Relaxed point defects in Ca3Mg2Cu2As4 (P-3m1)

Each is one defect in a periodic cell, named by the atoms that it adds and removes. Nearby atoms may have rearranged, and its site needn't be the most stable one. Unless it was free, the lattice is the bulk crystal's, which may come from another functional.

As in place of one Ca atom (As29Ca20Cu14Mg14, charge -3), loosely relaxed in r2SCAN:
77
Lattice="8.4696 7.3349 0 -2.1174 11.0024 0 0 0 15.0691" pbc="T T T"
Ca -0.054 7.465 0.008
As -0.979 10.343 0.357
Cu -0.108 12.16 1.828
Cu 6.34 16.014 1.806
Cu 6.375 8.547 1.919
As 4.247 9.809 1.948
Cu 4.232 12.253 1.882
As 2.057 13.417 1.918
As 6.324 13.521 1.934
Cu 4.185 4.849 1.984
Cu -0.027 4.928 1.965
As 2.091 6.114 1.95
As -0.048 2.526 2.079
As 6.245 6.112 2.056
Cu 2.184 8.536 2.051
As 0.123 9.71 2.501
Ca 2.077 3.624 3.881
Ca 4.243 7.328 3.914
Ca 8.428 7.355 3.869
Ca 6.336 11.017 3.891
Ca 4.246 14.72 3.864
Ca -0.049 7.249 3.966
Ca 2.176 11.097 3.951
As 4.213 4.897 5.733
As 2.113 8.562 5.731
As 4.234 12.249 5.739
As -0.019 4.89 5.768
As 6.333 8.572 5.752
As -0.01 12.249 5.77
As 6.321 15.896 5.769
Mg -0.021 9.792 6.549
Mg -0.017 2.447 6.59
Mg 2.104 6.117 6.578
Mg 6.327 6.122 6.582
Mg 4.219 9.793 6.581
Mg 2.105 13.472 6.584
Mg 6.336 13.46 6.603
Mg -0.013 4.898 8.488
Mg 4.223 4.904 8.464
Mg 2.107 8.567 8.463
Mg 6.339 8.569 8.485
Mg -0.009 12.238 8.49
Mg 4.226 12.233 8.474
Mg 6.333 15.901 8.496
As -0.019 2.456 9.315
As 2.108 6.128 9.312
As 6.325 6.129 9.307
As -0.007 9.784 9.276
As 4.216 9.794 9.307
As 6.337 13.442 9.31
As 2.115 13.465 9.293
Ca 2.107 3.7 11.132
Ca 4.204 14.673 11.124
Ca -0.017 7.378 11.158
Ca 4.235 7.35 11.17
Ca -2.102 10.998 11.195
Ca 2.068 11.002 11.154
Ca 6.34 10.998 11.168
As 0.037 12.297 12.835
As 6.306 15.831 12.824
As 6.331 8.578 13.05
Cu -0.009 2.425 13.086
As -0.011 4.892 13.101
As 4.228 4.914 13.108
Cu 2.087 6.127 13.13
Cu 6.365 6.15 13.09
As 2.105 8.559 13.077
Cu 4.207 9.793 13.079
As 4.214 12.227 13.109
Cu 6.326 13.446 13.059
Cu 2.109 13.483 13.077
Cu -0.065 9.816 13.248
Ca 2.063 3.578 15.047
Ca 6.37 10.986 15.044
Ca 4.272 14.766 15.03
Ca 4.256 7.341 15.066
Ca 1.983 10.98 15.066

As in place of one Ca atom (As29Ca20Cu14Mg14, charge -2, atomic moments summing to 0.6 μB), relaxed in r2SCAN:
77
Lattice="8.4696 7.3349 0 -2.1174 11.0024 0 0 0 15.0691" pbc="T T T"
As -1.042 10.374 0.304
Cu -0.104 12.179 1.846
Cu 6.334 16.001 1.838
Cu 6.385 8.539 1.909
As 4.254 9.804 1.95
Cu 4.235 12.25 1.903
As 2.059 13.414 1.927
As 6.332 13.514 1.937
Cu 4.191 4.848 1.982
Cu -0.022 4.924 1.961
As 2.101 6.114 1.955
As 6.258 6.101 2.034
Cu 2.186 8.536 2.03
As -0.037 2.517 2.056
As 0.117 9.717 2.384
Ca 2.081 3.644 3.895
Ca 4.252 7.328 3.918
Ca 8.419 7.361 3.883
Ca 6.344 11.008 3.898
Ca 4.233 14.705 3.883
Ca -0.037 7.259 3.968
Ca 2.174 11.08 3.958
As 4.214 4.897 5.733
As 2.11 8.564 5.718
As 6.337 8.571 5.748
As -0.011 12.242 5.749
As 4.233 12.245 5.735
As 6.326 15.896 5.749
As -0.017 4.893 5.759
Mg -0.015 2.45 6.591
Mg 2.105 6.12 6.581
Mg 6.33 6.121 6.584
Mg -0.021 9.79 6.556
Mg 4.22 9.791 6.583
Mg 2.103 13.468 6.587
Mg 6.336 13.459 6.601
Mg -0.013 4.9 8.488
Mg 4.221 4.904 8.469
Mg 2.105 8.569 8.465
Mg 6.34 8.568 8.487
Mg -0.012 12.235 8.484
Mg 4.223 12.233 8.479
Mg 6.335 15.902 8.488
As -0.017 2.456 9.318
As 2.104 6.131 9.318
As 6.331 6.126 9.312
As -0.012 9.786 9.285
As 4.214 9.793 9.311
As 6.336 13.447 9.317
As 2.109 13.461 9.302
Ca 2.1 3.698 11.131
Ca 4.202 14.676 11.125
Ca -0.023 7.388 11.16
Ca 4.238 7.353 11.16
Ca -2.104 10.999 11.203
Ca 2.06 11.001 11.157
Ca 6.339 10.997 11.163
As 0.023 12.301 12.904
As 6.298 15.839 12.901
Cu -0.018 2.436 13.092
As -0.015 4.899 13.104
As 4.222 4.914 13.098
Cu 2.087 6.132 13.101
Cu 6.355 6.151 13.092
As 2.105 8.562 13.092
As 6.33 8.577 13.063
Cu 4.211 9.792 13.068
As 4.212 12.227 13.106
Cu 6.323 13.447 13.066
Cu 2.106 13.48 13.075
Cu -0.05 9.812 13.275
Ca 2.07 3.626 15.037
Ca 6.364 10.985 15.04
Ca 4.243 14.736 15.024
Ca 4.26 7.342 15.053
Ca -0.027 7.429 15.067
Ca 2.031 10.976 15.058

Ca in place of one As atom (As27Ca22Cu14Mg14, charge +1), loosely relaxed in r2SCAN:
77
Lattice="8.4696 7.3349 0 -2.1174 11.0024 0 0 0 15.0691" pbc="T T T"
Ca 0.063 0.083 0.036
Ca 2.118 3.666 0.03
Ca 0.056 7.348 0.046
Ca 4.286 7.361 0.028
Ca 2.155 11.041 0.041
Ca 6.464 11.006 0.029
Ca 4.282 14.699 0.029
As 6.409 13.486 1.949
As 0.054 2.466 1.992
Cu 4.316 4.91 1.971
As 2.195 6.147 1.962
As 6.413 6.139 1.987
Cu 2.199 8.577 1.976
Cu 6.423 8.569 1.985
As 0.072 9.799 1.951
As 4.298 9.804 1.978
Cu 4.318 12.247 1.961
As 2.197 13.488 1.959
Cu 6.428 15.916 1.972
Cu 0.071 4.914 2.055
Cu 0.085 12.243 2.068
Ca 2.233 3.729 3.863
Ca 0.085 7.391 3.893
Ca 4.29 7.357 3.918
Ca -2.045 10.99 3.882
Ca 2.238 11.027 3.888
Ca 6.373 11.039 3.875
Ca 4.329 14.71 3.922
As 0.027 4.906 5.495
As 0.132 12.249 5.502
As 6.512 15.874 5.746
As 6.372 8.557 5.79
As 4.303 12.361 5.752
As 4.286 5.021 5.886
As 2.233 8.563 5.881
Mg 0.168 2.5 6.272
Mg 4.304 9.996 6.543
Mg 1.958 6.045 6.609
Mg 6.587 6.062 6.559
Mg 0.045 9.941 6.6
Mg 6.522 13.408 6.618
Mg 2.121 13.461 6.599
Mg 4.351 7.415 7.637
Mg 4.285 12.265 8.508
Mg -0.255 12.58 8.473
Mg 6.422 15.844 8.502
Mg 4.274 4.745 8.591
Mg 1.938 8.708 8.572
Mg 0.168 4.423 8.656
Ca 6.987 8.9 8.751
As 2.154 6.147 9.3
As 6.362 6.138 9.299
As 4.26 9.715 9.282
As -0.125 10.012 9.33
As 6.509 13.344 9.315
As 2.095 13.383 9.366
Ca 0.016 7.33 11.207
Ca 4.268 7.351 11.224
Ca 2.095 11.03 11.2
Ca 4.283 14.649 11.196
Ca 2.178 3.694 11.281
Ca 6.35 11.099 11.331
Ca -2.069 10.951 11.352
Cu 0.025 2.487 12.901
As 4.276 4.909 13.125
As 2.154 8.585 13.11
As 6.374 8.578 13.127
As 4.265 12.253 13.141
As 6.382 15.904 13.139
As 0.046 4.939 13.191
Cu 6.367 6.138 13.159
Cu 2.147 6.155 13.153
Cu 0.032 9.802 13.173
Cu 4.246 9.817 13.156
As 0.045 12.242 13.174
Cu 2.146 13.475 13.159
Cu 6.383 13.483 13.19

Ca in place of one As atom (As27Ca22Cu14Mg14, charge +3), relaxed in r2SCAN:
77
Lattice="8.4696 7.3349 0 -2.1174 11.0024 0 0 0 15.0691" pbc="T T T"
Ca 0.097 2.414 1.312
Cu 4.287 4.953 2.031
Cu 0.001 5.115 2.021
As 2.138 6.11 1.977
As 6.393 6.1 1.972
Cu 2.072 8.544 1.984
Cu 6.179 8.472 2.029
As -0.044 9.725 1.974
As 4.194 9.77 1.975
Cu 0.301 12.057 2.034
Cu 4.184 12.225 2.029
As 6.32 13.436 1.967
As 2.138 13.544 1.981
Cu 6.338 15.849 2.035
Ca 4.197 7.337 4.034
Ca 0.002 7.363 4.038
Ca 6.262 11.053 4.038
Ca 4.241 14.669 4.036
Ca 2.231 3.745 4.053
Ca 2.16 10.961 4.067
Ca 6.336 18.21 4.051
As 0 4.888 5.712
As 6.348 8.561 5.717
As -0.007 12.226 5.699
As 4.249 4.906 5.79
As 2.112 8.557 5.786
As 4.219 12.231 5.786
As 6.349 15.875 5.791
Mg -0.005 2.446 6.571
Mg 2.107 6.112 6.634
Mg 6.357 6.127 6.637
Mg -0.008 9.789 6.63
Mg 4.236 9.774 6.637
Mg 6.355 13.432 6.634
Mg 2.098 13.453 6.63
Mg 0.002 4.881 8.481
Mg 4.236 4.897 8.52
Mg 2.114 8.559 8.513
Mg 6.358 8.564 8.484
Mg -0.011 12.23 8.477
Mg 4.228 12.225 8.519
Mg 6.353 15.887 8.52
As -0.001 2.447 9.315
As -0.008 9.796 9.349
As 2.093 13.446 9.346
As 2.104 6.105 9.35
As 6.357 6.131 9.35
As 4.242 9.778 9.353
As 6.36 13.43 9.35
Ca -0.004 0.046 11.114
Ca 2.071 3.657 11.116
Ca -0.002 7.342 11.086
Ca 4.219 7.343 11.085
Ca 2.105 11 11.086
Ca 6.381 10.976 11.113
Ca 4.227 14.67 11.064
As 4.272 4.921 13.001
Cu 2.094 6.141 13.016
Cu 6.347 6.136 12.986
Cu -0.006 9.791 13.019
Cu 4.209 9.777 13.007
As 4.19 12.241 13.019
Cu 6.34 13.436 13
Cu 2.088 13.46 13.007
As 6.352 15.843 13.003
As 2.108 8.56 13.068
As 0 4.862 13.229
As 6.37 8.573 13.205
Cu -0.021 2.457 13.335
As -0.037 12.242 13.252
Ca 2.454 3.885 14.918
Ca 6.038 11.162 14.937
Ca 6.327 17.952 14.918
Ca -0.001 7.339 15.002
Ca 4.223 7.352 15.007
Ca 2.13 10.974 14.979
Ca 4.243 14.666 14.996

Ca in place of one As atom (As27Ca22Cu14Mg14, charge -1, atomic moments summing to 0.8 μB), loosely relaxed in r2SCAN:
77
Lattice="8.4696 7.3349 0 -2.1174 11.0024 0 0 0 15.0691" pbc="T T T"
Ca 0.001 7.274 0.028
Ca 4.25 7.333 -0.001
Ca 2.076 10.98 0.006
Ca 4.241 14.653 0
Ca 6.374 18.163 0.012
Ca -0.04 2.702 1.422
As 2.187 6.057 1.927
Cu 4.295 4.831 1.985
As 6.335 6.077 1.961
Cu 2.081 8.486 1.971
Cu 6.234 8.525 2.045
As -0.002 9.701 1.979
As 4.143 9.744 1.976
Cu 0.068 12.185 1.996
Cu 4.27 12.19 2.001
As 2.209 13.387 1.958
As 6.365 13.43 1.958
Cu 6.336 15.862 1.985
Cu 0.041 5.173 2.362
Ca -0.005 0.053 3.818
Ca 2.182 3.652 3.926
Ca 4.214 7.311 3.927
Ca 2.11 10.978 3.92
Ca 4.242 14.66 3.922
Ca -0.01 7.444 4.015
Ca 6.297 11.011 3.96
As -0.001 4.92 5.746
As 6.345 8.565 5.736
As -0.006 12.229 5.744
As 4.242 4.9 5.762
As 2.123 8.566 5.774
As 4.217 12.236 5.768
As 6.344 15.912 5.755
Mg -0.007 2.466 6.557
Mg 2.112 6.111 6.602
Mg 6.353 6.132 6.59
Mg -0.01 9.798 6.603
Mg 4.237 9.787 6.603
Mg 2.101 13.456 6.602
Mg 6.348 13.457 6.598
Mg 0.001 4.908 8.477
Mg 4.243 4.897 8.493
Mg 2.119 8.558 8.495
Mg 6.355 8.563 8.472
Mg -0.005 12.233 8.476
Mg 4.231 12.232 8.498
Mg 6.354 15.894 8.487
As -0.004 2.454 9.301
As 2.119 6.111 9.345
As 6.362 6.124 9.333
As -0.008 9.785 9.33
As 4.24 9.784 9.338
As 6.349 13.447 9.342
As 2.106 13.455 9.34
Ca -0.004 7.338 11.138
Ca 4.234 7.33 11.128
Ca 2.098 10.987 11.106
Ca 4.247 14.685 11.115
Ca 0.003 0.063 11.167
Ca 2.049 3.641 11.157
Ca 6.412 10.971 11.153
As 4.268 4.892 13.035
Cu 4.191 9.762 13.015
As 4.206 12.225 13.01
Cu 2.108 13.437 12.987
Cu 2.1 6.108 13.086
Cu 6.354 6.135 13.081
As 2.109 8.538 13.074
As 6.355 8.564 13.109
Cu -0.004 9.775 13.076
As 0.003 12.209 13.077
Cu 6.351 13.442 13.064
As 6.357 15.871 13.078
As -0.002 4.862 13.159
Cu -0.006 2.446 13.457
Ca 2.436 3.685 14.983
Ca 6.012 11.064 14.958

Ca in place of one As atom (As27Ca22Cu14Mg14, charge -3), relaxed in r2SCAN:
77
Lattice="8.4696 7.3349 0 -2.1174 11.0024 0 0 0 15.0691" pbc="T T T"
Ca 0.031 0.091 0
Ca 2.054 3.635 0.003
Ca -0.032 7.388 0.03
Ca 4.21 7.387 0.043
Ca 2.079 11.038 0.002
Ca 4.227 14.653 0.022
Cu -0.002 4.897 1.916
Cu 6.363 8.558 1.949
As -0.013 9.772 1.947
As 2.122 13.458 1.941
Cu 6.345 15.896 1.935
As -0.003 2.45 1.967
Cu 4.235 4.89 1.972
As 2.118 6.126 1.953
As 6.338 6.114 1.958
Cu 2.121 8.561 1.974
As 4.24 9.788 1.967
Cu 4.262 12.22 1.972
As 6.339 13.457 1.989
Cu 0.023 12.207 2.09
Ca 2.095 3.72 3.881
Ca -0.014 7.274 3.915
Ca 8.406 7.302 3.891
Ca 4.254 7.352 3.941
Ca 2.236 10.941 3.881
Ca 4.235 14.669 3.924
Ca 6.39 10.984 3.955
As 0.099 12.158 5.359
As 0.002 4.817 5.695
As 4.185 4.946 5.725
As 2.127 8.549 5.74
As 6.4 8.571 5.701
As 6.274 15.842 5.739
As 4.255 12.215 5.766
Mg -0.07 9.673 6.403
Mg 2.148 13.517 6.418
Mg 1.997 6.111 6.633
Mg 6.297 6.183 6.636
Mg 4.303 9.738 6.647
Mg 0.156 2.335 6.664
Mg 6.426 13.374 6.653
Mg 0.269 12.011 7.894
Mg 4.113 4.886 8.469
Mg 2.069 8.665 8.496
Mg 4.168 12.268 8.519
Mg 6.278 15.886 8.48
Mg 0.027 4.504 8.715
Mg 6.672 8.712 8.705
As 6.229 6.054 9.297
As 2.048 6.221 9.295
As 4.22 9.819 9.306
As -0.111 9.871 9.314
As 1.917 13.431 9.313
As 6.348 13.444 9.331
Ca 1.057 1.796 10.115
Ca -0.037 7.345 11.13
Ca 4.236 7.409 11.111
Ca 6.346 10.992 11.133
Ca 4.19 14.657 11.117
Ca 2.118 11.01 11.15
Ca 2.218 4.108 11.327
Ca 5.995 18.021 11.301
Cu -0.029 2.519 12.743
As -0.046 12.262 13.037
As 2.09 8.62 13.117
Cu -0.058 9.822 13.072
Cu 4.203 9.815 13.145
As 4.217 12.245 13.117
Cu 6.32 13.446 13.085
Cu 2.08 13.478 13.136
As 4.232 4.94 13.203
As -0.024 4.955 13.249
Cu 2.074 6.225 13.219
Cu 6.278 6.152 13.249
As 6.326 8.605 13.192
As 6.316 15.865 13.184
Ca 6.393 11.002 15.056

Ca in place of one As atom (As27Ca22Cu14Mg14, charge +2, atomic moments summing to 0.3 μB), loosely relaxed in r2SCAN:
77
Lattice="8.4696 7.3349 0 -2.1174 11.0024 0 0 0 15.0691" pbc="T T T"
Ca 2.136 3.678 0.042
Ca 0.06 7.345 0.045
Ca 4.282 7.361 0.03
Ca 2.157 11.039 0.042
Ca 6.437 11.011 0.044
Ca 4.276 14.697 0.036
Ca 0.055 0.06 0.051
As 6.41 13.482 1.944
As 0.054 2.467 1.995
Cu 0.071 4.911 2.047
Cu 4.316 4.912 1.972
As 2.191 6.147 1.964
As 6.413 6.14 1.981
Cu 2.196 8.578 1.976
Cu 6.422 8.57 1.991
As 0.071 9.804 1.96
As 4.294 9.805 1.975
Cu 0.08 12.245 2.038
Cu 4.31 12.249 1.967
As 2.189 13.487 1.966
Cu 6.43 15.912 1.97
Ca 2.237 3.727 3.869
Ca 0.086 7.391 3.887
Ca 4.289 7.359 3.908
Ca -2.041 10.985 3.881
Ca 2.22 11.034 3.894
Ca 6.365 11.046 3.865
Ca 4.326 14.714 3.912
As 0.03 4.909 5.535
As 0.122 12.262 5.591
As 4.3 12.357 5.739
As 6.512 15.873 5.739
As 6.36 8.549 5.8
As 4.293 5.026 5.881
As 2.236 8.576 5.873
Mg 0.134 2.5 6.249
Mg 4.3 10 6.543
Mg 1.986 6.074 6.581
Mg 6.589 6.052 6.56
Mg 0.045 9.911 6.606
Mg 6.495 13.421 6.609
Mg 2.152 13.479 6.6
Mg 4.354 7.417 7.636
Mg -0.191 12.536 8.442
Mg 0.16 4.53 8.538
Mg 4.29 12.259 8.506
Mg 6.423 15.839 8.501
Mg 4.283 4.747 8.591
Mg 1.944 8.712 8.574
Ca 6.978 8.885 8.735
As 6.367 6.135 9.303
As 2.163 6.154 9.288
As 4.266 9.713 9.281
As -0.123 9.995 9.342
As 6.508 13.342 9.321
As 2.11 13.385 9.377
Ca 0.021 7.334 11.203
Ca 4.272 7.353 11.221
Ca 2.096 11.026 11.203
Ca 4.278 14.652 11.203
Ca 2.192 3.7 11.271
Ca 6.331 11.104 11.34
Ca -2.067 10.921 11.363
Cu 0.021 2.478 13.021
As 0.047 4.92 13.145
As 4.274 4.91 13.124
As 2.151 8.579 13.112
As 6.38 8.578 13.116
As 4.256 12.249 13.141
As 6.384 15.894 13.15
Cu 2.146 6.15 13.15
Cu 6.367 6.135 13.164
Cu 0.032 9.797 13.184
Cu 4.244 9.812 13.156
As 0.036 12.245 13.155
Cu 2.14 13.478 13.156
Cu 6.379 13.477 13.2

Ca in place of one As atom (As27Ca22Cu14Mg14, charge -2, atomic moments summing to 0.4 μB), loosely relaxed in r2SCAN:
77
Lattice="8.4696 7.3349 0 -2.1174 11.0024 0 0 0 15.0691" pbc="T T T"
Ca -0.008 7.278 -0.001
Ca 6.374 18.205 0.009
Ca -0.033 2.707 1.568
As 2.187 6.049 1.918
Cu 2.073 8.479 1.933
As 2.2 13.384 1.95
As 6.352 13.432 1.95
Cu 4.287 4.819 1.957
As 6.324 6.071 1.955
As -0.005 9.703 1.968
As 4.13 9.738 1.964
Cu 4.258 12.183 1.964
Cu 6.329 15.869 1.974
Cu 6.225 8.528 2.118
Cu 0.069 12.18 2.066
Cu 0.033 5.221 2.359
Ca 8.458 7.374 3.826
Ca 2.199 3.665 3.938
Ca 4.203 7.3 3.911
Ca 2.111 10.978 3.904
Ca 4.233 14.657 3.898
Ca -0.015 7.461 4.005
Ca 6.271 11.019 3.961
As -0.004 4.925 5.743
As 6.338 8.563 5.74
As -0.007 12.231 5.75
As 4.244 4.901 5.768
As 2.119 8.569 5.767
As 4.21 12.238 5.766
As 6.339 15.914 5.753
Mg -0.012 2.468 6.551
Mg 2.109 6.115 6.602
Mg 6.351 6.134 6.594
Mg -0.012 9.801 6.601
Mg 4.232 9.788 6.601
Mg 2.098 13.454 6.605
Mg 6.344 13.458 6.594
Mg 0 4.91 8.48
Mg 4.247 4.896 8.496
Mg 2.121 8.56 8.491
Mg 6.355 8.562 8.475
Mg -0.002 12.231 8.479
Mg 4.231 12.233 8.494
Mg 6.355 15.894 8.485
As -0.003 2.454 9.293
As 2.124 6.113 9.335
As 6.367 6.122 9.333
As -0.008 9.783 9.322
As 4.242 9.786 9.325
As 6.346 13.448 9.329
As 2.109 13.457 9.336
Ca -0.004 7.337 11.14
Ca 4.239 7.33 11.131
Ca 2.112 10.978 11.106
Ca 4.257 14.679 11.128
Ca 0.008 0.076 11.188
Ca 2.044 3.634 11.17
Ca 6.425 10.972 11.17
As 4.266 4.881 13.031
Cu 4.206 9.755 13.009
As 0.015 12.205 13.034
As 4.229 12.216 13.008
Cu 2.121 13.422 12.963
As 0.002 4.873 13.082
Cu 2.105 6.105 13.081
Cu 6.351 6.133 13.083
As 2.116 8.537 13.055
As 6.357 8.566 13.077
Cu 0.004 9.776 13.076
Cu 6.363 13.442 13.078
As 6.358 15.875 13.082
Cu 0 2.464 13.662
Ca 2.394 3.657 14.965
Ca 6.063 11.035 14.963
Ca 4.238 14.64 15.049
Ca 4.259 7.33 15.053
Ca 2.081 10.98 15.058

Mg in place of one As atom (As27Ca21Cu14Mg15, charge +3), relaxed in r2SCAN:
77
Lattice="8.4696 7.3349 0 -2.1174 11.0024 0 0 0 15.0691" pbc="T T T"
Mg 0.017 2.444 1.803
Cu 4.281 4.936 1.986
Cu 0.016 5.049 1.951
As 2.14 6.109 1.97
As 6.398 6.094 1.966
Cu 6.22 8.474 1.951
Cu 2.089 8.551 1.979
As -0.034 9.74 1.974
As 4.223 9.771 1.969
Cu 0.2 12.113 1.964
Cu 4.196 12.229 1.986
As 6.34 13.422 1.968
As 2.131 13.523 1.976
Cu 6.352 15.853 1.986
Ca 2.245 3.746 4.04
Ca 0.005 7.342 4.023
Ca 4.22 7.337 4.022
Ca 2.139 10.982 4.038
Ca 6.239 11.066 4.047
Ca 4.242 14.666 4.027
Ca 6.346 18.193 4.043
As 0 4.882 5.701
As 6.355 8.566 5.705
As -0.013 12.23 5.691
As 4.252 4.908 5.782
As 2.113 8.558 5.764
As 4.213 12.233 5.782
As 6.351 15.869 5.784
Mg -0.004 2.447 6.573
Mg 2.108 6.114 6.626
Mg 6.361 6.128 6.633
Mg -0.003 9.787 6.622
Mg 4.232 9.773 6.629
Mg 6.353 13.43 6.634
Mg 2.094 13.455 6.628
Mg 0.001 4.881 8.484
Mg 4.236 4.898 8.515
Mg 2.115 8.558 8.505
Mg 6.358 8.565 8.485
Mg -0.01 12.229 8.482
Mg 4.226 12.223 8.518
Mg 6.355 15.887 8.517
As -0.002 2.446 9.312
As 2.103 6.108 9.342
As 6.357 6.128 9.344
As -0.004 9.794 9.34
As 4.24 9.774 9.346
As 2.097 13.448 9.341
As 6.357 13.433 9.347
Ca -0.007 0.037 11.113
Ca 2.079 3.659 11.114
Ca -0.006 7.345 11.09
Ca 4.22 7.335 11.089
Ca 2.109 11.002 11.089
Ca 6.375 10.983 11.111
Ca 4.227 14.676 11.082
As 4.251 4.903 13.049
Cu 2.095 6.13 13.027
Cu 6.341 6.131 13.021
Cu -0.01 9.795 13.029
Cu 4.216 9.78 13.018
As 4.214 12.234 13.049
Cu 2.095 13.457 13.022
Cu 6.343 13.451 13.017
As 2.111 8.559 13.069
As 6.35 15.872 13.051
As -0.002 4.877 13.182
As 6.359 8.565 13.172
As -0.017 12.233 13.195
Cu -0.016 2.457 13.298
Ca 2.305 3.781 14.961
Ca 4.212 7.331 14.984
Ca -0.001 7.352 14.984
Ca 2.144 10.978 14.971
Ca 6.171 11.098 14.953
Ca 4.242 14.663 14.986
Ca 6.342 18.125 14.958

Mg in place of one As atom (As27Ca21Cu14Mg15, charge -1, atomic moments summing to 0.8 μB), relaxed in r2SCAN:
77
Lattice="8.4696 7.3349 0 -2.1174 11.0024 0 0 0 15.0691" pbc="T T T"
Ca 2.201 3.682 0.009
Ca 2.101 11 0.004
Ca 6.267 11.043 0.002
Ca 4.236 14.667 0.005
Ca 6.361 18.272 0.012
Mg 0.003 2.451 1.845
Cu 4.267 4.861 1.98
Cu 0.008 5.003 1.983
As 2.157 6.106 1.959
As 6.335 6.11 1.963
Cu 2.107 8.527 1.976
Cu 6.259 8.54 1.984
As 0.01 9.729 1.964
As 4.174 9.778 1.962
Cu 0.054 12.193 1.972
Cu 4.267 12.221 1.983
As 2.18 13.421 1.967
As 6.353 13.488 1.961
Cu 6.338 15.903 1.981
Ca 2.157 3.659 3.896
Ca 0.001 7.344 3.927
Ca 4.228 7.33 3.922
Ca -2.108 10.991 3.889
Ca 2.114 10.994 3.915
Ca 6.319 11.019 3.906
Ca 4.24 14.669 3.918
As 0 4.896 5.734
As 4.238 4.891 5.747
As 2.117 8.557 5.749
As 6.343 8.558 5.735
As 0.003 12.221 5.747
As 4.228 12.228 5.75
As 6.354 15.891 5.746
Mg -0.005 2.447 6.553
Mg 2.113 6.11 6.585
Mg 6.353 6.118 6.583
Mg -0.003 9.782 6.591
Mg 4.232 9.781 6.588
Mg 2.109 13.448 6.591
Mg 6.351 13.445 6.587
Mg 0.001 4.89 8.47
Mg 4.239 4.892 8.485
Mg 2.12 8.556 8.484
Mg 6.352 8.558 8.472
Mg 0.001 12.222 8.477
Mg 4.233 12.225 8.486
Mg 6.353 15.889 8.485
As -0.001 2.445 9.307
As 2.116 6.109 9.33
As 6.356 6.116 9.329
As -0.004 9.777 9.332
As 4.236 9.781 9.333
As 6.35 13.442 9.331
As 2.112 13.451 9.334
Ca -0.007 7.334 11.139
Ca 4.233 7.337 11.141
Ca 2.109 11.004 11.137
Ca 4.231 14.676 11.142
Ca -0.005 0.041 11.163
Ca 2.076 3.651 11.165
Ca 6.384 10.983 11.164
As -0.002 4.896 13.087
As 4.238 4.891 13.089
Cu 2.1 6.124 13.088
Cu 6.337 6.129 13.087
As 2.114 8.557 13.087
As 6.342 8.557 13.087
Cu -0.013 9.788 13.083
Cu 4.215 9.787 13.082
As 0.003 12.219 13.075
As 4.227 12.228 13.086
Cu 2.102 13.453 13.078
Cu 6.343 13.457 13.084
As 6.348 15.889 13.089
Cu -0.016 2.457 13.333
Ca -0.001 7.336 15.064
Ca 4.231 7.338 15.066

Mg in place of one As atom (As27Ca21Cu14Mg15, charge -3), relaxed in r2SCAN:
77
Lattice="8.4696 7.3349 0 -2.1174 11.0024 0 0 0 15.0691" pbc="T T T"
Ca 2.184 3.694 0.045
Ca 0.001 7.316 0.014
Ca 4.246 7.346 0.012
Ca 2.09 11.004 0.016
Ca 4.237 14.666 0.023
Ca 6.345 18.266 0.038
Ca 6.284 11.044 0.06
Mg 0.001 2.445 1.738
Cu 4.247 4.824 1.983
Cu 0.03 4.953 1.997
As 6.29 6.08 1.968
As 2.174 6.158 1.954
Cu 6.283 8.527 1.993
Cu 2.132 8.555 1.97
As 0.008 9.713 1.963
As 4.176 9.801 1.971
Cu 0.045 12.17 1.993
Cu 4.274 12.233 1.987
As 2.165 13.396 1.963
As 6.356 13.516 1.96
Cu 6.321 15.914 1.985
Ca -0.005 0.028 3.832
Ca 2.1 3.648 3.834
Ca 6.388 10.997 3.824
Ca 0.003 7.33 3.894
Ca 4.234 7.331 3.89
Ca 2.107 10.997 3.889
Ca 4.238 14.668 3.887
As 4.229 4.893 5.741
As 2.117 8.56 5.749
As 6.344 8.557 5.749
As 4.23 12.227 5.737
As 6.35 15.895 5.736
As 0.001 4.907 5.76
As 0 12.222 5.76
Mg -0.006 2.451 6.548
Mg 2.115 6.113 6.581
Mg 6.348 6.117 6.571
Mg -0.009 9.783 6.576
Mg 4.236 9.785 6.571
Mg 2.109 13.449 6.572
Mg 6.346 13.448 6.573
Mg 0 4.899 8.477
Mg 4.239 4.889 8.478
Mg 2.123 8.559 8.477
Mg 6.35 8.555 8.473
Mg 0.004 12.223 8.476
Mg 4.233 12.228 8.472
Mg 6.353 15.891 8.476
As -0.002 2.447 9.302
As 2.124 6.112 9.328
As 6.358 6.109 9.326
As -0.004 9.776 9.32
As 4.237 9.788 9.322
As 6.342 13.446 9.323
As 2.114 13.452 9.325
Ca -0.008 7.336 11.146
Ca 4.235 7.342 11.149
Ca 2.117 11.004 11.142
Ca -0.002 0.074 11.198
Ca 2.052 3.633 11.201
Ca 6.411 10.972 11.2
Ca 4.232 14.67 11.158
As -0.004 4.899 13.038
As 6.342 8.563 13.049
As 0.008 12.216 13.037
As 4.234 4.887 13.085
Cu 2.097 6.124 13.095
Cu 6.332 6.134 13.09
As 2.115 8.558 13.071
Cu -0.01 9.788 13.088
Cu 4.22 9.785 13.089
As 4.236 12.225 13.085
Cu 2.105 13.444 13.081
Cu 6.353 13.455 13.097
As 6.346 15.889 13.083
Cu -0.013 2.46 13.638
